Relaxed structures from a DFT study of these cases, among others:
- the reaction Ga* + F* + SiCl4(g) → GaCl* + SiFCl3(g) at a top Ga atom (originally bonded to 5 F) on GaF3(01-12) at its fivefold site
- the reaction Ga* + 3 F* + HCl(g) → Ga vacancy + GaF2Cl(g) + HF(g) at a top Ga atom (originally bonded to 5 F) on GaF3(01-12) at its fivefold site
- the reaction Ga* + 3 F* → Ga vacancy + GaF3(g) at a top Ga atom (originally bonded to 5 F) on GaF3(01-12) at its fivefold site
- the reaction GaCl* + 2 F* → Ga vacancy + GaF2Cl(g) at a top Ga atom (originally bonded to 5 F) on GaF3(01-12) at its fivefold site
- the reaction Ga* + F* + HCl(g) → GaCl* + HF(g) at a top Ga atom (originally bonded to 5 F) on GaF3(01-12) at its fivefold site
- gaseous GaF2Cl
- the etch reaction GaF3(s) + HCl(g) → GaF2Cl(g) + HF(g) of bulk GaF3 (R-3c)
- the vacancy left by removing a top Ga atom (originally bonded to 5 F) and 3 F on GaF3(01-12) at its fivefold site

They can include metastable forms and reference structures, such as a clean host or a free molecule. Learned potentials proposed many of the starting structures, and made any amorphous part.

A slab (144 F and 48 Ga atoms), relaxed in r2SCAN+rVV10 with the first 56 atoms held:
192
Lattice="14.2072 0 0 0.9766 14.1736 0 0 0 30" pbc="T T F"
F 6.819 0.623 6
F 13.922 0.623 6
F 3.511 4.167 6.001
F 10.614 4.166 6
F 7.306 7.71 6
F 14.411 7.71 6
F 3.999 11.253 6
F 11.103 11.253 6
F 2.131 0.551 7.268
F 9.235 0.551 7.268
F 4.355 1.89 7.332
F 11.459 1.89 7.331
F 5.927 4.095 7.269
F 13.031 4.095 7.268
F 1.047 5.433 7.332
F 8.151 5.433 7.331
F 2.62 7.638 7.269
F 9.723 7.638 7.268
F 4.843 8.977 7.332
F 11.947 8.977 7.331
F 6.415 11.182 7.269
F 13.519 11.181 7.269
F 1.536 12.52 7.332
F 8.639 12.52 7.331
Ga 0.254 0.226 7.605
Ga 7.357 0.226 7.605
Ga 4.05 3.77 7.606
Ga 11.153 3.77 7.605
Ga 0.742 7.313 7.606
Ga 7.846 7.313 7.605
Ga 4.538 10.857 7.606
Ga 11.642 10.857 7.605
Ga 3.792 0.278 8.02
Ga 10.896 0.278 8.02
Ga 0.484 3.821 8.02
Ga 7.588 3.821 8.02
Ga 4.28 7.365 8.02
Ga 11.384 7.365 8.02
Ga 0.973 10.908 8.02
Ga 8.076 10.908 8.02
F 7.137 2.047 8.249
F 14.241 2.047 8.249
F 2.252 3.317 8.225
F 9.355 3.317 8.225
F 3.829 5.591 8.25
F 10.933 5.591 8.249
F 6.048 6.86 8.226
F 13.151 6.86 8.225
F 7.626 9.134 8.249
F 14.729 9.134 8.25
F 2.74 10.403 8.226
F 9.844 10.403 8.225
F 4.318 12.678 8.249
F 11.421 12.678 8.249
F 6.536 13.947 8.225
F 13.639 13.947 8.225
F 4.571 3.447 9.466
F 11.675 3.447 9.466
F 1.263 6.991 9.466
F 8.367 6.99 9.466
F 5.059 10.534 9.466
F 12.163 10.534 9.466
F 1.751 14.077 9.466
F 8.855 14.077 9.466
F 3.422 0.876 9.711
F 10.526 0.877 9.711
F 7.218 4.42 9.711
F 14.321 4.42 9.711
F 3.91 7.963 9.712
F 11.014 7.963 9.711
F 7.706 11.507 9.712
F 14.81 11.507 9.712
F 5.771 0.884 10.862
F 12.875 0.884 10.862
F 1.016 2.24 10.876
F 8.12 2.24 10.876
F 2.463 4.428 10.863
F 9.567 4.427 10.862
F 4.812 5.783 10.876
F 11.916 5.783 10.876
F 6.259 7.971 10.863
F 13.363 7.971 10.863
F 1.505 9.327 10.876
F 8.608 9.327 10.876
F 2.952 11.514 10.863
F 10.056 11.514 10.862
F 5.301 12.87 10.876
F 12.404 12.87 10.876
Ga 0.471 0.465 11.22
Ga 7.575 0.464 11.22
Ga 4.267 4.008 11.221
Ga 11.371 4.008 11.22
Ga 0.96 7.551 11.221
Ga 8.063 7.551 11.22
Ga 4.756 11.095 11.221
Ga 11.859 11.095 11.22
Ga 4.028 0.47 11.482
Ga 11.132 0.47 11.482
Ga 0.721 4.013 11.482
Ga 7.825 4.013 11.482
Ga 4.517 7.556 11.482
Ga 11.621 7.556 11.482
Ga 1.209 11.1 11.482
Ga 8.313 11.1 11.482
F 2.22 0.048 11.826
F 9.323 0.048 11.826
F 3.734 2.298 11.84
F 10.838 2.298 11.84
F 6.016 3.591 11.826
F 13.119 3.591 11.826
F 0.426 5.841 11.84
F 7.53 5.841 11.84
F 2.708 7.135 11.827
F 9.812 7.135 11.826
F 4.222 9.385 11.84
F 11.326 9.385 11.84
F 6.504 10.678 11.826
F 13.608 10.678 11.826
F 0.915 12.928 11.84
F 8.018 12.928 11.84
F 0.106 1.098 12.99
F 7.21 1.098 12.99
F 3.903 4.641 12.991
F 11.006 4.641 12.99
F 0.595 8.185 12.991
F 7.699 8.185 12.99
F 4.391 11.729 12.99
F 11.495 11.728 12.99
F 4.567 0.128 13.236
F 11.671 0.128 13.236
F 1.26 3.671 13.236
F 8.364 3.671 13.236
F 5.056 7.214 13.236
F 12.16 7.214 13.236
F 1.748 10.758 13.236
F 8.852 10.758 13.236
F 9.584 1.016 14.448
F 13.38 4.559 14.45
F 2.48 1.015 14.45
F 4.858 2.433 14.477
F 11.962 2.433 14.479
F 6.276 4.558 14.45
F 1.551 5.977 14.476
F 8.654 5.977 14.476
F 2.969 8.102 14.452
F 10.072 8.101 14.45
F 5.347 9.52 14.475
F 12.451 9.519 14.474
F 6.765 11.645 14.452
F 13.869 11.645 14.451
F 2.039 13.063 14.475
F 9.143 13.063 14.475
Ga 0.679 0.687 14.681
Ga 7.783 0.687 14.681
Ga 4.475 4.231 14.682
Ga 11.579 4.231 14.681
Ga 1.168 7.774 14.682
Ga 8.271 7.774 14.681
Ga 4.964 11.317 14.681
Ga 12.068 11.316 14.681
Ga 4.281 0.67 15.097
Ga 11.384 0.669 15.097
Ga 0.974 4.213 15.097
Ga 8.077 4.213 15.097
Ga 4.77 7.757 15.097
Ga 11.874 7.757 15.097
Ga 1.463 11.3 15.097
Ga 8.567 11.3 15.097
F 6.137 0.237 15.371
F 13.24 0.237 15.372
F 0.521 2.362 15.435
F 7.625 2.362 15.435
F 2.829 3.78 15.372
F 9.932 3.78 15.371
F 4.318 5.906 15.436
F 11.422 5.906 15.436
F 6.625 7.323 15.371
F 13.729 7.323 15.372
F 1.01 9.449 15.436
F 8.114 9.449 15.436
F 3.318 10.866 15.371
F 10.422 10.865 15.37
F 4.806 12.992 15.435
F 11.909 12.991 15.435
F 3.92 1.237 16.7
F 11.023 1.235 16.7
F 0.612 4.779 16.7
F 7.717 4.781 16.7
F 4.41 8.325 16.701
F 11.513 8.325 16.7
F 1.104 11.868 16.701
F 8.21 11.869 16.701

A slab (1 Cl, 143 F and 48 Ga atoms), relaxed in r2SCAN+rVV10 with the first 56 atoms held:
192
Lattice="14.2072 0 0 0.9766 14.1736 0 0 0 30" pbc="T T F"
F 6.819 0.623 6
F 13.922 0.623 6
F 3.511 4.167 6.001
F 10.614 4.166 6
F 7.306 7.71 6
F 14.411 7.71 6
F 3.999 11.253 6
F 11.103 11.253 6
F 2.131 0.551 7.268
F 9.235 0.551 7.268
F 4.355 1.89 7.332
F 11.459 1.89 7.331
F 5.927 4.095 7.269
F 13.031 4.095 7.268
F 1.047 5.433 7.332
F 8.151 5.433 7.331
F 2.62 7.638 7.269
F 9.723 7.638 7.268
F 4.843 8.977 7.332
F 11.947 8.977 7.331
F 6.415 11.182 7.269
F 13.519 11.181 7.269
F 1.536 12.52 7.332
F 8.639 12.52 7.331
Ga 0.254 0.226 7.605
Ga 7.357 0.226 7.605
Ga 4.05 3.77 7.606
Ga 11.153 3.77 7.605
Ga 0.742 7.313 7.606
Ga 7.846 7.313 7.605
Ga 4.538 10.857 7.606
Ga 11.642 10.857 7.605
Ga 3.792 0.278 8.02
Ga 10.896 0.278 8.02
Ga 0.484 3.821 8.02
Ga 7.588 3.821 8.02
Ga 4.28 7.365 8.02
Ga 11.384 7.365 8.02
Ga 0.973 10.908 8.02
Ga 8.076 10.908 8.02
F 7.137 2.047 8.249
F 14.241 2.047 8.249
F 2.252 3.317 8.225
F 9.355 3.317 8.225
F 3.829 5.591 8.25
F 10.933 5.591 8.249
F 6.048 6.86 8.226
F 13.151 6.86 8.225
F 7.626 9.134 8.249
F 14.729 9.134 8.25
F 2.74 10.403 8.226
F 9.844 10.403 8.225
F 4.318 12.678 8.249
F 11.421 12.678 8.249
F 6.536 13.947 8.225
F 13.639 13.947 8.225
F 4.585 3.428 9.452
F 11.673 3.451 9.469
F 1.231 7.017 9.489
F 8.371 6.994 9.473
F 5.064 10.533 9.462
F 12.157 10.537 9.469
F 1.751 14.077 9.464
F 8.853 14.074 9.466
F 3.419 0.87 9.713
F 10.52 0.879 9.71
F 7.228 4.418 9.715
F 14.316 4.417 9.709
F 3.921 7.988 9.698
F 11.023 7.958 9.719
F 7.701 11.504 9.713
F 14.805 11.503 9.711
F 2.471 4.408 10.836
F 4.843 5.769 10.839
F 5.766 0.872 10.866
F 12.868 0.893 10.855
F 1.02 2.239 10.866
F 8.121 2.236 10.877
F 9.573 4.431 10.871
F 11.918 5.791 10.891
F 6.272 7.968 10.852
F 13.364 7.984 10.918
F 1.507 9.325 10.921
F 8.605 9.325 10.892
F 2.951 11.51 10.859
F 10.044 11.516 10.859
F 5.291 12.859 10.886
F 12.396 12.876 10.879
Ga 0.464 0.471 11.215
Ga 7.573 0.462 11.219
Ga 4.275 4.001 11.192
Ga 11.379 4.013 11.225
Ga 8.066 7.547 11.234
Ga 4.749 11.083 11.214
Ga 11.849 11.099 11.222
Ga 0.961 7.549 11.285
Ga 4.522 7.54 11.449
Ga 4.021 0.461 11.482
Ga 11.129 0.477 11.481
Ga 0.727 4.012 11.474
Ga 7.833 4.01 11.487
Ga 11.62 7.565 11.499
Ga 1.199 11.106 11.479
Ga 8.307 11.099 11.483
F 2.733 7.053 11.739
F 2.211 0.051 11.83
F 9.32 0.051 11.829
F 3.743 2.292 11.834
F 10.836 2.304 11.843
F 6.022 3.583 11.819
F 13.124 3.583 11.826
F 0.417 5.821 11.844
F 7.535 5.837 11.849
F 9.81 7.143 11.848
F 4.249 9.369 11.834
F 11.308 9.394 11.844
F 6.499 10.677 11.829
F 13.594 10.689 11.83
F 0.901 12.942 11.824
F 8.017 12.927 11.845
F 0.098 1.127 12.981
F 7.2 1.098 12.99
F 3.913 4.638 12.955
F 11.018 4.653 12.999
F 7.689 8.185 13.018
F 4.374 11.685 13.004
F 11.455 11.742 12.986
F 0.65 8.11 13.066
F 4.543 0.082 13.236
F 11.672 0.142 13.238
F 1.287 3.679 13.226
F 8.386 3.664 13.24
F 5.126 7.203 13.189
F 1.744 10.831 13.228
F 8.827 10.753 13.248
F 12.127 7.233 13.269
F 3.023 8.24 13.994
F 9.578 1.016 14.431
F 4.88 2.375 14.4
F 6.296 4.482 14.431
F 13.413 4.579 14.436
F 6.713 11.598 14.442
F 13.818 11.715 14.406
F 2.481 1.037 14.46
F 11.964 2.456 14.485
F 1.662 5.997 14.463
F 8.533 5.989 14.507
F 12.415 9.55 14.476
F 2.022 13.121 14.461
F 9.128 13.054 14.475
Ga 4.495 4.157 14.619
F 10.028 8.045 14.599
Ga 0.668 0.745 14.677
Ga 7.781 0.68 14.674
Ga 11.609 4.257 14.685
Ga 8.195 7.78 14.731
Ga 4.91 11.344 14.71
Ga 12.029 11.34 14.678
Ga 1.35 7.816 14.817
F 5.246 9.512 14.79
Ga 4.586 7.714 14.986
Ga 4.279 0.663 15.088
Ga 11.376 0.687 15.093
Ga 8.084 4.189 15.11
Ga 1.016 4.269 15.073
Ga 11.937 7.767 15.127
Ga 8.535 11.3 15.097
Ga 1.397 11.381 15.071
F 4.387 5.844 15.341
F 0.954 9.556 15.343
F 6.134 0.221 15.36
F 13.233 0.282 15.378
F 0.531 2.413 15.433
F 2.864 3.751 15.352
F 9.945 3.824 15.372
F 6.466 7.418 15.428
F 13.815 7.364 15.367
F 3.255 10.947 15.403
F 10.388 10.881 15.39
F 11.879 13.013 15.441
F 7.641 2.341 15.458
F 11.48 5.912 15.475
F 8.062 9.456 15.469
F 4.796 13.009 15.476
F 3.96 1.271 16.687
F 10.994 1.256 16.692
F 0.672 4.829 16.684
F 7.7 4.756 16.712
Cl 3.074 7.901 16.687
F 11.616 8.344 16.736
F 8.14 11.868 16.693
F 1.035 11.953 16.677

A slab (1 Cl, 143 F and 48 Ga atoms), relaxed in r2SCAN+rVV10 with the first 56 atoms held:
192
Lattice="14.2072 0 0 0.9766 14.1736 0 0 0 30" pbc="T T F"
F 6.819 0.623 6
F 13.922 0.623 6
F 3.511 4.167 6.001
F 10.614 4.166 6
F 7.306 7.71 6
F 14.411 7.71 6
F 3.999 11.253 6
F 11.103 11.253 6
F 2.131 0.551 7.268
F 9.235 0.551 7.268
F 4.355 1.89 7.332
F 11.459 1.89 7.331
F 5.927 4.095 7.269
F 13.031 4.095 7.268
F 1.047 5.433 7.332
F 8.151 5.433 7.331
F 2.62 7.638 7.269
F 9.723 7.638 7.268
F 4.843 8.977 7.332
F 11.947 8.977 7.331
F 6.415 11.182 7.269
F 13.519 11.181 7.269
F 1.536 12.52 7.332
F 8.639 12.52 7.331
Ga 0.254 0.226 7.605
Ga 7.357 0.226 7.605
Ga 4.05 3.77 7.606
Ga 11.153 3.77 7.605
Ga 0.742 7.313 7.606
Ga 7.846 7.313 7.605
Ga 4.538 10.857 7.606
Ga 11.642 10.857 7.605
Ga 3.792 0.278 8.02
Ga 10.896 0.278 8.02
Ga 0.484 3.821 8.02
Ga 7.588 3.821 8.02
Ga 4.28 7.365 8.02
Ga 11.384 7.365 8.02
Ga 0.973 10.908 8.02
Ga 8.076 10.908 8.02
F 7.137 2.047 8.249
F 14.241 2.047 8.249
F 2.252 3.317 8.225
F 9.355 3.317 8.225
F 3.829 5.591 8.25
F 10.933 5.591 8.249
F 6.048 6.86 8.226
F 13.151 6.86 8.225
F 7.626 9.134 8.249
F 14.729 9.134 8.25
F 2.74 10.403 8.226
F 9.844 10.403 8.225
F 4.318 12.678 8.249
F 11.421 12.678 8.249
F 6.536 13.947 8.225
F 13.639 13.947 8.225
F 4.571 3.446 9.465
F 11.675 3.444 9.463
F 1.252 7.003 9.48
F 8.368 6.99 9.462
F 5.059 10.535 9.467
F 12.168 10.534 9.467
F 1.752 14.075 9.465
F 8.856 14.076 9.465
F 3.422 0.878 9.711
F 10.522 0.877 9.71
F 7.215 4.42 9.71
F 14.323 4.424 9.711
F 3.908 7.969 9.709
F 11.013 7.975 9.705
F 7.709 11.508 9.712
F 14.821 11.486 9.723
F 6.259 7.976 10.849
F 5.773 0.883 10.862
F 12.875 0.884 10.856
F 1.017 2.242 10.864
F 8.119 2.24 10.874
F 2.463 4.428 10.862
F 9.565 4.426 10.859
F 4.816 5.782 10.868
F 11.91 5.783 10.859
F 13.367 7.977 10.889
F 1.508 9.324 10.915
F 8.61 9.329 10.871
F 2.95 11.509 10.89
F 10.061 11.52 10.864
F 5.3 12.872 10.872
F 12.406 12.869 10.871
Ga 0.471 0.467 11.218
Ga 7.577 0.464 11.219
Ga 4.267 4.009 11.218
Ga 11.37 4.008 11.215
Ga 0.96 7.549 11.249
Ga 8.057 7.553 11.215
Ga 4.762 11.094 11.22
Ga 11.864 11.094 11.22
Ga 4.029 0.472 11.48
Ga 11.133 0.469 11.476
Ga 0.721 4.011 11.481
Ga 7.822 4.015 11.48
Ga 4.518 7.556 11.474
Ga 11.611 7.557 11.466
Ga 1.212 11.096 11.511
Ga 8.32 11.1 11.482
F 9.325 0.047 11.825
F 2.22 0.053 11.825
F 3.733 2.3 11.838
F 10.839 2.296 11.835
F 6.014 3.591 11.825
F 13.119 3.593 11.822
F 7.524 5.844 11.835
F 2.715 7.118 11.817
F 9.802 7.135 11.814
F 4.23 9.384 11.841
F 11.321 9.388 11.832
F 6.511 10.68 11.828
F 13.608 10.683 11.848
F 0.908 12.928 11.835
F 8.022 12.928 11.842
F 0.425 5.838 11.855
F 0.11 1.127 12.978
F 7.216 1.095 12.99
F 3.901 4.642 12.987
F 11.005 4.634 12.985
F 0.626 8.176 13.042
F 7.699 8.192 12.985
F 4.404 11.736 12.986
F 11.514 11.726 12.996
F 4.568 0.135 13.235
F 11.675 0.118 13.226
F 1.259 3.662 13.237
F 8.359 3.671 13.233
F 5.082 7.212 13.218
F 12.116 7.193 13.21
F 8.875 10.757 13.233
F 1.712 10.741 13.293
F 2.07 13.1 14.307
F 9.593 1.021 14.448
F 2.983 8.112 14.369
F 12.463 9.501 14.442
F 6.801 11.666 14.43
F 2.493 1.04 14.474
F 4.868 2.439 14.47
F 11.955 2.419 14.469
F 13.375 4.527 14.461
F 6.273 4.562 14.451
F 1.607 5.944 14.478
F 8.644 5.977 14.466
F 10.066 8.101 14.471
F 5.368 9.535 14.469
F 9.166 13.062 14.487
F 13.889 11.634 14.556
Ga 0.691 0.7 14.665
Ga 7.796 0.688 14.678
Ga 4.472 4.236 14.68
Ga 11.57 4.216 14.677
Ga 1.186 7.717 14.736
Ga 8.261 7.773 14.677
Ga 5.009 11.337 14.666
Ga 12.077 11.293 14.682
Ga 4.298 0.685 15.1
Ga 11.392 0.655 15.086
Ga 0.977 4.203 15.101
Ga 8.073 4.215 15.095
Ga 11.872 7.726 15.072
Ga 4.758 7.769 15.064
Ga 8.59 11.296 15.096
Ga 1.528 11.433 15.128
F 13.676 7.158 15.231
F 13.252 0.225 15.332
F 6.152 0.236 15.366
F 0.52 2.36 15.449
F 7.627 2.364 15.432
F 2.836 3.766 15.38
F 9.923 3.762 15.366
F 4.309 5.916 15.419
F 11.376 5.886 15.428
F 6.613 7.333 15.367
F 8.111 9.451 15.428
F 10.437 10.842 15.383
F 3.363 10.915 15.362
F 4.834 13.009 15.429
F 11.903 12.98 15.418
Cl 1.014 9.366 16.2
F 1.315 12.285 16.643
F 3.962 1.241 16.713
F 11.051 1.202 16.7
F 0.626 4.803 16.695
F 7.713 4.794 16.695
F 4.382 8.32 16.67
F 11.59 8.33 16.679
F 8.221 11.842 16.705

A slab (1 Cl, 143 F and 48 Ga atoms), relaxed in r2SCAN+rVV10 with the first 56 atoms held:
192
Lattice="14.2072 0 0 0.9766 14.1736 0 0 0 30" pbc="T T F"
F 6.819 0.623 6
F 13.922 0.623 6
F 3.511 4.167 6.001
F 10.614 4.166 6
F 7.306 7.71 6
F 14.411 7.71 6
F 3.999 11.253 6
F 11.103 11.253 6
F 2.131 0.551 7.268
F 9.235 0.551 7.268
F 4.355 1.89 7.332
F 11.459 1.89 7.331
F 5.927 4.095 7.269
F 13.031 4.095 7.268
F 1.047 5.433 7.332
F 8.151 5.433 7.331
F 2.62 7.638 7.269
F 9.723 7.638 7.268
F 4.843 8.977 7.332
F 11.947 8.977 7.331
F 6.415 11.182 7.269
F 13.519 11.181 7.269
F 1.536 12.52 7.332
F 8.639 12.52 7.331
Ga 0.254 0.226 7.605
Ga 7.357 0.226 7.605
Ga 4.05 3.77 7.606
Ga 11.153 3.77 7.605
Ga 0.742 7.313 7.606
Ga 7.846 7.313 7.605
Ga 4.538 10.857 7.606
Ga 11.642 10.857 7.605
Ga 3.792 0.278 8.02
Ga 10.896 0.278 8.02
Ga 0.484 3.821 8.02
Ga 7.588 3.821 8.02
Ga 4.28 7.365 8.02
Ga 11.384 7.365 8.02
Ga 0.973 10.908 8.02
Ga 8.076 10.908 8.02
F 7.137 2.047 8.249
F 14.241 2.047 8.249
F 2.252 3.317 8.225
F 9.355 3.317 8.225
F 3.829 5.591 8.25
F 10.933 5.591 8.249
F 6.048 6.86 8.226
F 13.151 6.86 8.225
F 7.626 9.134 8.249
F 14.729 9.134 8.25
F 2.74 10.403 8.226
F 9.844 10.403 8.225
F 4.318 12.678 8.249
F 11.421 12.678 8.249
F 6.536 13.947 8.225
F 13.639 13.947 8.225
F 4.571 3.447 9.465
F 11.68 3.448 9.464
F 1.249 7.002 9.484
F 8.367 6.991 9.462
F 5.061 10.532 9.464
F 12.162 10.532 9.467
F 1.753 14.075 9.461
F 8.857 14.077 9.465
F 3.421 0.88 9.709
F 10.521 0.878 9.709
F 7.218 4.422 9.71
F 14.319 4.419 9.711
F 3.902 7.961 9.712
F 11.035 7.961 9.718
F 7.707 11.507 9.711
F 14.803 11.502 9.711
F 6.253 7.969 10.844
F 2.951 11.515 10.846
F 5.772 0.887 10.857
F 12.871 0.888 10.853
F 1.018 2.241 10.863
F 8.123 2.242 10.873
F 2.463 4.427 10.866
F 9.57 4.428 10.855
F 4.811 5.785 10.874
F 11.927 5.786 10.892
F 13.366 7.975 10.905
F 1.495 9.32 10.914
F 8.61 9.326 10.88
F 10.055 11.511 10.863
F 5.3 12.872 10.869
F 12.4 12.869 10.874
Ga 0.47 0.468 11.211
Ga 7.575 0.466 11.217
Ga 4.269 4.009 11.218
Ga 11.373 4.007 11.215
Ga 8.056 7.552 11.215
Ga 4.753 11.097 11.216
Ga 11.858 11.092 11.22
Ga 0.958 7.545 11.257
Ga 4.029 0.471 11.477
Ga 11.131 0.47 11.476
Ga 0.72 4.008 11.479
Ga 7.828 4.015 11.479
Ga 4.516 7.558 11.482
Ga 11.62 7.554 11.504
Ga 1.208 11.108 11.476
Ga 8.311 11.101 11.482
F 9.322 0.049 11.825
F 2.219 0.05 11.82
F 3.735 2.3 11.838
F 10.836 2.298 11.834
F 6.019 3.591 11.823
F 13.118 3.59 11.832
F 0.421 5.831 11.847
F 7.528 5.841 11.837
F 2.709 7.133 11.84
F 9.809 7.116 11.8
F 4.222 9.387 11.838
F 6.502 10.679 11.821
F 13.605 10.682 11.83
F 0.906 12.937 11.826
F 8.018 12.93 11.837
F 11.328 9.384 11.853
F 0.104 1.11 12.975
F 7.215 1.105 12.986
F 3.909 4.645 12.985
F 11.012 4.642 12.983
F 7.649 8.18 12.975
F 4.395 11.734 12.984
F 11.488 11.722 12.993
F 0.587 8.133 13.064
F 4.577 0.131 13.228
F 11.665 0.119 13.229
F 1.234 3.653 13.239
F 8.377 3.686 13.233
F 5.052 7.22 13.239
F 1.771 10.794 13.215
F 8.849 10.761 13.236
F 12.181 7.243 13.278
F 10.02 8.164 14.214
F 2.494 1.038 14.431
F 11.968 2.431 14.433
F 6.294 4.581 14.428
F 1.54 5.945 14.448
F 6.767 11.65 14.437
F 13.861 11.658 14.423
F 2.068 13.087 14.421
F 9.59 1.017 14.463
F 4.898 2.436 14.46
F 8.664 5.999 14.501
F 2.974 8.076 14.48
F 5.341 9.526 14.487
F 9.144 13.071 14.467
F 13.369 4.569 14.556
F 12.42 9.526 14.596
Ga 0.693 0.7 14.66
Ga 7.786 0.695 14.677
Ga 4.5 4.232 14.669
Ga 11.563 4.217 14.675
Ga 8.262 7.797 14.662
Ga 4.969 11.33 14.677
Ga 12.066 11.346 14.686
Ga 1.186 7.767 14.763
Ga 4.292 0.685 15.086
Ga 11.401 0.681 15.087
Ga 1.005 4.197 15.105
Ga 8.082 4.222 15.096
Ga 4.778 7.756 15.107
Ga 11.69 7.789 15.103
Ga 8.563 11.313 15.095
Ga 1.477 11.355 15.071
F 13.253 0.23 15.339
F 2.861 3.75 15.339
F 6.143 0.239 15.37
F 0.522 2.353 15.436
F 7.619 2.37 15.424
F 9.925 3.744 15.369
F 4.331 5.898 15.44
F 11.295 5.903 15.373
F 6.629 7.334 15.374
F 1.061 9.537 15.367
F 8.126 9.457 15.439
F 3.329 10.903 15.379
F 10.416 10.904 15.377
F 4.817 13.011 15.425
F 11.917 13.012 15.452
Cl 13.743 7.299 16.161
F 10.924 8.253 16.609
F 3.926 1.256 16.686
F 11.073 1.276 16.688
F 7.707 4.769 16.702
F 4.416 8.318 16.713
F 8.188 11.883 16.694
F 1.112 11.965 16.66
F 0.752 4.674 16.758

A slab (141 F and 47 Ga atoms), relaxed in r2SCAN+rVV10 with the first 56 atoms held:
188
Lattice="14.2072 0 0 0.9766 14.1736 0 0 0 30" pbc="T T F"
F 6.819 0.623 6
F 13.922 0.623 6
F 3.511 4.167 6.001
F 10.614 4.166 6
F 7.306 7.71 6
F 14.411 7.71 6
F 3.999 11.253 6
F 11.103 11.253 6
F 2.131 0.551 7.268
F 9.235 0.551 7.268
F 4.355 1.89 7.332
F 11.459 1.89 7.331
F 5.927 4.095 7.269
F 13.031 4.095 7.268
F 1.047 5.433 7.332
F 8.151 5.433 7.331
F 2.62 7.638 7.269
F 9.723 7.638 7.268
F 4.843 8.977 7.332
F 11.947 8.977 7.331
F 6.415 11.182 7.269
F 13.519 11.181 7.269
F 1.536 12.52 7.332
F 8.639 12.52 7.331
Ga 0.254 0.226 7.605
Ga 7.357 0.226 7.605
Ga 4.05 3.77 7.606
Ga 11.153 3.77 7.605
Ga 0.742 7.313 7.606
Ga 7.846 7.313 7.605
Ga 4.538 10.857 7.606
Ga 11.642 10.857 7.605
Ga 3.792 0.278 8.02
Ga 10.896 0.278 8.02
Ga 0.484 3.821 8.02
Ga 7.588 3.821 8.02
Ga 4.28 7.365 8.02
Ga 11.384 7.365 8.02
Ga 0.973 10.908 8.02
Ga 8.076 10.908 8.02
F 7.137 2.047 8.249
F 14.241 2.047 8.249
F 2.252 3.317 8.225
F 9.355 3.317 8.225
F 3.829 5.591 8.25
F 10.933 5.591 8.249
F 6.048 6.86 8.226
F 13.151 6.86 8.225
F 7.626 9.134 8.249
F 14.729 9.134 8.25
F 2.74 10.403 8.226
F 9.844 10.403 8.225
F 4.318 12.678 8.249
F 11.421 12.678 8.249
F 6.536 13.947 8.225
F 13.639 13.947 8.225
F 4.576 3.442 9.465
F 11.69 3.426 9.458
F 1.228 7.028 9.525
F 8.317 7.018 9.504
F 5.066 10.533 9.464
F 12.17 10.54 9.455
F 1.758 14.079 9.47
F 8.859 14.07 9.461
F 3.415 0.878 9.712
F 10.531 0.876 9.713
F 7.215 4.411 9.71
F 14.289 4.436 9.691
F 11.007 7.947 9.711
F 3.941 7.985 9.705
F 7.699 11.494 9.715
F 14.794 11.567 9.686
F 2.477 4.404 10.843
F 9.58 4.403 10.848
F 13.338 7.956 10.825
F 1.542 9.366 10.777
F 2.961 11.544 10.847
F 10.05 11.52 10.843
F 5.77 0.889 10.853
F 12.888 0.868 10.893
F 1.004 2.232 10.881
F 8.128 2.226 10.857
F 4.837 5.777 10.909
F 11.942 5.76 10.874
F 5.303 12.876 10.876
F 12.404 12.873 10.867
F 6.256 7.969 10.969
F 8.596 9.312 10.954
Ga 0.481 0.449 11.225
Ga 7.576 0.461 11.21
Ga 4.281 4.005 11.217
Ga 11.386 4.001 11.202
Ga 4.753 11.096 11.209
Ga 11.853 11.09 11.206
Ga 8.073 7.532 11.31
Ga 0.937 7.605 11.348
Ga 0.715 4.034 11.415
Ga 1.202 11.072 11.413
Ga 4.036 0.472 11.474
Ga 11.129 0.459 11.48
Ga 7.837 3.997 11.468
Ga 11.646 7.55 11.498
Ga 4.495 7.565 11.471
Ga 8.312 11.103 11.48
F 9.322 0.05 11.836
F 2.226 0.059 11.844
F 10.854 2.286 11.832
F 6.021 3.562 11.817
F 13.137 3.577 11.843
F 7.517 5.801 11.848
F 2.744 7.102 11.812
F 9.836 7.056 11.775
F 11.333 9.393 11.81
F 6.495 10.694 11.836
F 13.61 10.702 11.808
F 8.007 12.939 11.826
F 3.741 2.294 11.85
F 0.452 5.8 11.889
F 4.22 9.397 11.861
F 0.958 12.911 11.868
F 0.118 1.071 13.038
F 7.192 1.109 12.979
F 3.891 4.613 13.012
F 11.049 4.609 12.979
F 0.659 8.26 12.967
F 4.377 11.737 12.984
F 11.485 11.763 12.972
F 7.712 8.064 13.115
F 4.562 0.12 13.243
F 11.679 0.11 13.244
F 1.277 3.605 13.178
F 8.416 3.628 13.207
F 1.792 10.757 13.185
F 8.87 10.834 13.226
F 4.933 7.235 13.307
F 12.185 7.208 13.255
F 10.125 8.39 13.948
F 6.326 4.549 14.329
F 13.89 11.761 14.343
F 2.467 0.997 14.436
F 9.585 1.041 14.441
F 11.974 2.407 14.399
F 8.704 5.968 14.389
F 6.756 11.716 14.402
F 4.906 2.4 14.491
F 12.394 9.583 14.533
F 9.155 13.116 14.469
F 5.41 9.518 14.552
Ga 0.685 0.744 14.731
Ga 7.772 0.728 14.669
Ga 4.55 4.2 14.67
Ga 11.567 4.187 14.674
Ga 4.982 11.311 14.654
Ga 12.078 11.353 14.65
F 13.408 4.436 14.823
Ga 8.516 7.806 14.828
F 2.003 13.075 14.816
Ga 1.088 4.173 14.933
Ga 1.454 11.269 14.925
Ga 8.12 4.254 15.036
Ga 11.539 7.793 15.04
Ga 4.297 0.641 15.095
Ga 11.367 0.688 15.073
Ga 5.003 7.672 15.115
Ga 8.56 11.357 15.078
F 1.394 5.835 15.255
F 11.348 5.865 15.31
F 3.296 10.873 15.299
F 6.14 0.245 15.393
F 13.262 0.351 15.449
F 7.619 2.392 15.419
F 2.9 3.71 15.381
F 9.934 3.717 15.378
F 8.081 9.552 15.355
F 10.418 10.957 15.399
F 4.795 12.974 15.446
F 4.486 5.837 15.499
F 6.762 7.361 15.521
F 11.97 13.014 15.46
F 0.641 2.443 15.554
F 9.807 7.68 16.156
F 3.854 8.273 16.244
F 12.645 7.852 16.364
F 0.845 10.657 16.41
F 7.668 4.793 16.629
F 3.855 1.205 16.683
F 11.052 1.286 16.679
F 8.162 11.944 16.673
